Relaxed surfaces of Nb3Te (Pm-3n)

Miller indices refer to the conventional cell with roughly a = 5.3 Å. A slab's termination, or an adsorbate's site, needn't be the most stable one. Unless it was free, the lattice is the bulk crystal's, which may come from another functional.

A (211) slab with CO added as an adsorbate (1 C, 24 Nb, 1 O and 8 Te atoms), relaxed in r2SCAN with the first 16 atoms held:
34
Lattice="7.4519 0 0 0 9.1267 0 0 0 22.3091" pbc="T T F"
Te 7.379 2.948 6.502
Nb 2.725 3.898 6.461
Te 0.073 7.511 6.502
Nb 4.727 8.462 6.461
Nb 2.054 0.606 6.758
Nb 5.398 5.17 6.758
Nb 4.526 2.364 7.295
Nb 2.926 6.928 7.295
Nb 6.464 0.746 8.208
Nb 0.988 5.309 8.208
Nb 1.879 2.333 8.743
Nb 5.572 6.896 8.743
Te 3.721 0.059 8.995
Te 3.731 4.623 8.995
Nb 6.53 3.784 9.326
Nb 0.922 8.347 9.326
Nb 2.815 6.849 10.448
Nb 4.628 2.329 10.47
Te 7.42 1.494 10.843
Te 7.427 6.022 10.871
Nb 1.84 3.762 11.064
Nb 5.589 8.338 11.06
Nb 2.765 0.82 11.545
Nb 4.731 5.343 11.581
Nb 0.87 8.292 12.412
Nb 6.656 3.72 12.57
Nb 5.681 0.928 13.127
Nb 1.554 5.393 13.12
Te 3.584 7.568 13.203
Te 3.723 3.142 13.293
Nb 0.965 1.947 13.523
Nb 6.479 7.055 13.582
C 7.404 0.108 14.158
O 6.335 8.766 14.874

A (211) slab with CO added as an adsorbate (1 C, 24 Nb, 1 O and 8 Te atoms), relaxed in r2SCAN with the first 16 atoms held:
34
Lattice="7.4519 0 0 0 9.1267 0 0 0 22.3091" pbc="T T F"
Te 7.379 2.948 6.502
Nb 2.725 3.898 6.461
Te 0.073 7.511 6.502
Nb 4.727 8.462 6.461
Nb 2.054 0.606 6.758
Nb 5.398 5.17 6.758
Nb 4.526 2.364 7.295
Nb 2.926 6.928 7.295
Nb 6.464 0.746 8.208
Nb 0.988 5.309 8.208
Nb 1.879 2.333 8.743
Nb 5.572 6.896 8.743
Te 3.721 0.059 8.995
Te 3.731 4.623 8.995
Nb 6.53 3.784 9.326
Nb 0.922 8.347 9.326
Nb 2.838 6.877 10.445
Nb 4.644 2.299 10.467
Te 7.443 1.481 10.832
Te 0.026 6.019 10.857
Nb 5.614 8.313 11.036
Nb 1.842 3.758 11.053
Nb 4.707 5.367 11.545
Nb 2.729 0.761 11.575
Nb 0.812 8.283 12.495
Nb 6.58 3.665 12.65
Nb 5.815 0.81 13.06
Nb 1.717 5.443 13.154
Te 3.79 3.069 13.253
Te 3.656 7.683 13.269
Nb 1.005 2.174 13.4
Nb 6.422 6.694 13.446
C 0.173 4.94 14.293
O 6.38 4.737 14.615

A (211) slab (24 Nb and 8 Te atoms), relaxed in r2SCAN with the first 16 atoms held:
32
Lattice="7.4519 0 0 0 9.1267 0 0 0 22.3091" pbc="T T F"
Te 7.379 2.948 6.502
Nb 2.725 3.898 6.461
Te 0.073 7.511 6.502
Nb 4.727 8.462 6.461
Nb 2.054 0.606 6.758
Nb 5.398 5.17 6.758
Nb 4.526 2.364 7.295
Nb 2.926 6.928 7.295
Nb 6.464 0.746 8.208
Nb 0.988 5.309 8.208
Nb 1.879 2.333 8.743
Nb 5.572 6.896 8.743
Te 3.721 0.059 8.995
Te 3.731 4.623 8.995
Nb 6.53 3.784 9.326
Nb 0.922 8.347 9.326
Nb 4.647 2.299 10.48
Nb 2.805 6.862 10.48
Te 7.447 1.462 10.815
Te 0.005 6.025 10.816
Nb 1.847 3.751 11.066
Nb 5.605 8.315 11.067
Nb 2.74 0.771 11.599
Nb 4.713 5.334 11.601
Nb 6.653 3.723 12.512
Nb 0.8 8.288 12.511
Nb 5.785 0.916 13.053
Nb 1.668 5.48 13.052
Te 3.793 3.129 13.307
Te 3.657 7.693 13.311
Nb 0.991 2.184 13.353
Nb 6.458 6.749 13.353

A (211) slab (24 Nb and 8 Te atoms), relaxed in HSE06+D4 with the first 16 atoms held:
32
Lattice="7.4519 0 0 0 9.1267 0 0 0 22.3091" pbc="T T F"
Te 7.379 2.948 6.502
Nb 2.725 3.898 6.461
Te 0.073 7.511 6.502
Nb 4.727 8.462 6.461
Nb 2.054 0.606 6.758
Nb 5.398 5.17 6.758
Nb 4.526 2.364 7.295
Nb 2.926 6.928 7.295
Nb 6.464 0.746 8.208
Nb 0.988 5.309 8.208
Nb 1.879 2.333 8.743
Nb 5.572 6.896 8.743
Te 3.721 0.059 8.995
Te 3.731 4.623 8.995
Nb 6.53 3.784 9.326
Nb 0.922 8.347 9.326
Nb 4.65 2.294 10.435
Nb 2.802 6.857 10.435
Te 7.447 1.463 10.772
Te 0.004 6.027 10.772
Nb 1.827 3.758 11.024
Nb 5.625 8.322 11.024
Nb 2.731 0.79 11.546
Nb 4.721 5.354 11.546
Nb 6.653 3.722 12.446
Nb 0.799 8.285 12.446
Nb 5.788 0.939 12.987
Nb 1.664 5.502 12.987
Te 3.798 3.143 13.179
Te 3.654 7.706 13.179
Nb 0.998 2.201 13.268
Nb 6.454 6.764 13.268

A (211) slab with CO added as an adsorbate (1 C, 24 Nb, 1 O and 8 Te atoms), relaxed in HSE06+D4 with the first 16 atoms held:
34
Lattice="7.4519 0 0 0 9.1267 0 0 0 22.3091" pbc="T T F"
Te 7.379 2.948 6.502
Nb 2.725 3.898 6.461
Te 0.073 7.511 6.502
Nb 4.727 8.462 6.461
Nb 2.054 0.606 6.758
Nb 5.398 5.17 6.758
Nb 4.526 2.364 7.295
Nb 2.926 6.928 7.295
Nb 6.464 0.746 8.208
Nb 0.988 5.309 8.208
Nb 1.879 2.333 8.743
Nb 5.572 6.896 8.743
Te 3.721 0.059 8.995
Te 3.731 4.623 8.995
Nb 6.53 3.784 9.326
Nb 0.922 8.347 9.326
Nb 4.626 2.322 10.421
Nb 2.817 6.845 10.397
Te 7.422 1.497 10.796
Te 7.434 6.025 10.829
Nb 1.824 3.768 11.021
Nb 5.603 8.347 11.009
Nb 2.754 0.83 11.49
Nb 4.75 5.357 11.523
Nb 0.869 8.288 12.344
Nb 6.671 3.714 12.506
Nb 5.689 0.934 13.051
Nb 1.554 5.41 13.052
Te 3.582 7.578 13.085
Te 3.742 3.15 13.161
Nb 0.976 1.94 13.445
Nb 6.468 7.067 13.5
C 7.393 0.112 14.048
O 6.32 8.777 14.763

A (211) slab with CO added as an adsorbate (1 C, 24 Nb, 1 O and 8 Te atoms), relaxed in HSE06+D4 with the first 16 atoms held:
34
Lattice="7.4519 0 0 0 9.1267 0 0 0 22.3091" pbc="T T F"
Te 7.379 2.948 6.502
Nb 2.725 3.898 6.461
Te 0.073 7.511 6.502
Nb 4.727 8.462 6.461
Nb 2.054 0.606 6.758
Nb 5.398 5.17 6.758
Nb 4.526 2.364 7.295
Nb 2.926 6.928 7.295
Nb 6.464 0.746 8.208
Nb 0.988 5.309 8.208
Nb 1.879 2.333 8.743
Nb 5.572 6.896 8.743
Te 3.721 0.059 8.995
Te 3.731 4.623 8.995
Nb 6.53 3.784 9.326
Nb 0.922 8.347 9.326
Nb 4.643 2.294 10.419
Nb 2.836 6.874 10.394
Te 7.436 1.482 10.784
Te 0.021 6.02 10.808
Nb 1.819 3.765 11.009
Nb 5.63 8.313 10.998
Nb 2.721 0.763 11.523
Nb 4.715 5.382 11.497
Nb 0.805 8.273 12.42
Nb 6.589 3.662 12.584
Nb 5.812 0.839 12.99
Te 3.799 3.079 13.128
Nb 1.696 5.461 13.084
Te 3.642 7.685 13.15
Nb 1.018 2.162 13.303
Nb 6.4 6.705 13.364
C 0.151 4.973 14.198
O 6.363 4.753 14.503

A (110) slab with CO added as an adsorbate (1 C, 12 Nb, 1 O and 4 Te atoms), relaxed in RPBE with the first 9 atoms held:
18
Lattice="5.3125 0 0 0 7.513 0 0 0 22.293" pbc="T T F"
Te 2.656 7.481 6.142
Nb 2.656 4.625 7.206
Nb 0 6.803 7.152
Nb 1.341 1.848 8.15
Nb 3.972 1.848 8.15
Nb 0 4.723 8.808
Nb 2.656 6.511 8.958
Te 2.656 3.726 9.884
Te 0 7.483 9.909
Nb 2.645 0.94 10.762
Nb 5.308 2.729 10.865
Nb 4.058 5.605 11.659
Nb 1.411 5.765 11.758
Nb 0.013 0.702 12.776
Nb 2.662 2.564 12.773
C 2.205 0.319 12.883
Te 0.067 3.791 13.584
O 3.268 0.713 13.751

A (110) slab with CO added as an adsorbate (1 C, 12 Nb, 1 O and 4 Te atoms), relaxed in RPBE with the first 9 atoms held:
18
Lattice="5.3125 0 0 0 7.513 0 0 0 22.293" pbc="T T F"
Te 2.656 7.481 6.142
Nb 2.656 4.625 7.206
Nb 0 6.803 7.152
Nb 1.341 1.848 8.15
Nb 3.972 1.848 8.15
Nb 0 4.723 8.808
Nb 2.656 6.511 8.958
Te 2.656 3.726 9.884
Te 0 7.483 9.909
Nb 2.647 0.932 10.848
Nb 5.295 2.745 10.855
Nb 1.258 5.584 11.611
Nb 3.929 5.703 11.787
Nb 5.303 0.77 12.681
Nb 2.739 2.633 12.765
C 3.08 0.69 13.26
Te 0.112 3.77 13.622
O 3.633 7.058 13.643

A (110) slab (12 Nb and 4 Te atoms), relaxed in RPBE with the first 9 atoms held:
16
Lattice="5.3125 0 0 0 7.513 0 0 0 22.293" pbc="T T F"
Te 2.656 7.481 6.142
Nb 2.656 4.625 7.206
Nb 0 6.803 7.152
Nb 1.341 1.848 8.15
Nb 3.972 1.848 8.15
Nb 0 4.723 8.808
Nb 2.656 6.511 8.958
Te 2.656 3.726 9.884
Te 0 7.483 9.909
Nb 0.001 2.751 10.835
Nb 2.652 0.969 10.992
Nb 1.318 5.603 11.644
Nb 4 5.604 11.64
Nb 0.015 0.869 12.588
Nb 2.668 3.042 12.644
Te 0.011 3.733 13.643
